Relaxed surfaces of Zn2PI (I-42d)

Miller indices refer to the conventional cell with roughly a = 5.9 Å, c = 12.1 Å. A slab's termination, or an adsorbate's site, needn't be the most stable one. Unless it was free, the lattice is the bulk crystal's, which may come from another functional.

A (101) slab (6 I, 6 P and 12 Zn atoms), relaxed in r2SCAN with the first 8 atoms held:
24
Lattice="5.947 0 0 -2.9735 6.5285 0 0 0 29.0262" pbc="T T F"
Zn 1.487 5.547 12.434
P 2.974 3.82 12.621
Zn 2.02 1.849 13.283
P 0 6.407 13.945
Zn -1.487 4.679 14.131
I 0 2.465 15.268
Zn 3.927 0.495 15.93
I 2.974 5.052 16.592
P 0.284 0.011 6.893
Zn 4.611 1.266 7.712
Zn 2.753 4.596 7.854
Zn 1.494 0.791 8.68
P 3.04 2.522 8.704
I 0.036 5.147 9.91
Zn 4.015 3.198 10.689
I 0.03 1.213 11.287
Zn 1.436 2.801 17.663
P 3 1.143 17.925
Zn -0.926 5.711 18.599
P -0.043 3.683 19.194
Zn 4.46 1.905 19.547
Zn 1.668 4.05 20.603
I 3.026 6.33 20.624
I 3.102 2.415 21.947

A (101) slab (8 I, 8 P and 16 Zn atoms), relaxed in r2SCAN with the first 11 atoms held:
32
Lattice="5.947 0 0 -2.9735 6.5285 0 0 0 34.3206" pbc="T T F"
P 0 6.407 13.945
Zn -1.487 4.679 14.131
I 0 2.465 15.268
Zn 3.927 0.495 15.93
I 2.974 5.052 16.592
Zn 1.487 2.839 17.729
P 2.974 1.111 17.915
Zn -0.953 5.669 18.577
P 0 3.698 19.239
Zn 4.46 1.97 19.426
I 2.974 6.285 20.563
P 0.273 0.025 6.894
Zn 4.594 1.274 7.713
Zn 2.756 4.611 7.863
Zn 1.47 0.818 8.684
P 3.031 2.534 8.711
I 0.024 5.15 9.919
Zn 3.996 3.199 10.705
I 0.021 1.217 11.288
Zn 1.461 5.548 12.403
P 2.959 3.828 12.636
Zn 2.023 1.849 13.293
Zn 0.932 4.281 21.251
I 2.979 2.35 21.89
Zn 1.427 0.095 22.949
P 0.016 4.965 23.234
Zn -0.933 3.006 23.915
P -0.044 0.974 24.492
Zn 1.487 5.725 24.848
Zn 1.665 1.334 25.905
I 3.021 3.619 25.929
I 0.13 6.233 27.249
